Relaxed point defects in LaNi4Si (Cmmm)

Each is one defect in a periodic cell, named by the atoms that it adds and removes. Nearby atoms may have rearranged, and its site needn't be the most stable one. Unless it was free, the lattice is the bulk crystal's, which may come from another functional.

One interstitial N atom (La12NNi48Si12), relaxed in LDA with the lattice free:
73
Lattice="-5.182 -8.1625 0 -5.1157 8.1209 0 0 0 -11.6729" pbc="T T T"
Ni -1.282 2.027 -9.812
Si -5.132 -4.055 -9.71
Ni -6.452 -2.068 -9.734
Ni -3.873 -2.054 -9.714
Si -2.614 -0.054 -9.71
Si -7.744 -0.027 -9.727
Ni -8.949 2.023 -9.7
Ni -6.431 2.006 -9.729
Ni -3.913 1.989 -9.7
Si -5.117 4.039 -9.727
Ni -6.409 6.08 -9.734
Ni -3.84 6.087 -9.737
Ni -5.212 -5.394 -7.809
Ni -5.168 -2.795 -7.777
Ni -7.725 -1.329 -7.793
Ni -2.577 -1.314 -7.777
La -5.154 -0.021 -7.783
Ni -7.716 1.254 -7.778
Ni -2.533 1.286 -7.809
Ni -5.146 2.758 -7.778
La -7.708 4.033 -7.783
La -2.563 4.06 -7.794
Ni -5.136 5.341 -7.793
La -5.116 8.115 -7.794
Ni -3.901 -6.116 -5.849
Si -5.171 -4.105 -5.849
Ni -6.451 -2.065 -5.849
Ni -3.873 -2.054 -5.849
Si -7.729 -0.037 -5.849
Si -2.574 -0.004 -5.849
Ni -6.431 2.006 -5.849
Ni -3.845 2.007 -5.849
Ni -1.282 2.027 -5.849
Si -5.132 4.049 -5.849
Ni -6.411 6.077 -5.849
Ni -3.84 6.087 -5.849
Ni -5.212 -5.394 -3.889
Ni -5.168 -2.795 -3.922
Ni -7.725 -1.328 -3.905
Ni -2.577 -1.314 -3.922
La -5.154 -0.021 -3.916
Ni -7.716 1.254 -3.921
Ni -2.533 1.286 -3.889
Ni -5.146 2.758 -3.921
La -7.708 4.033 -3.916
La -2.563 4.06 -3.905
Ni -5.136 5.341 -3.905
La -5.116 8.115 -3.905
Si -5.132 -4.054 -1.989
Ni -6.452 -2.068 -1.964
Ni -3.873 -2.054 -1.985
Si -2.614 -0.054 -1.989
Si -7.744 -0.027 -1.972
Ni -8.949 2.024 -1.999
Ni -6.431 2.006 -1.97
Ni -3.913 1.989 -1.999
Si -5.117 4.039 -1.972
Ni -6.409 6.08 -1.964
Ni -3.84 6.087 -1.962
Ni -1.282 2.027 -1.887
Ni -4.927 -5.273 -0.013
La -7.747 -4.044 -0.013
Ni -5.116 -2.799 -0.013
Ni -7.723 -1.283 -0.013
Ni -2.63 -1.31 -0.013
La -5.254 -0.076 -0.013
Ni -2.819 1.164 -0.013
Ni -7.748 1.301 -0.013
N -1.282 2.027 -0.013
Ni -5.114 2.711 -0.013
La -7.608 4.088 -0.013
Ni -5.139 5.295 -0.013
La -5.115 8.056 -0.013
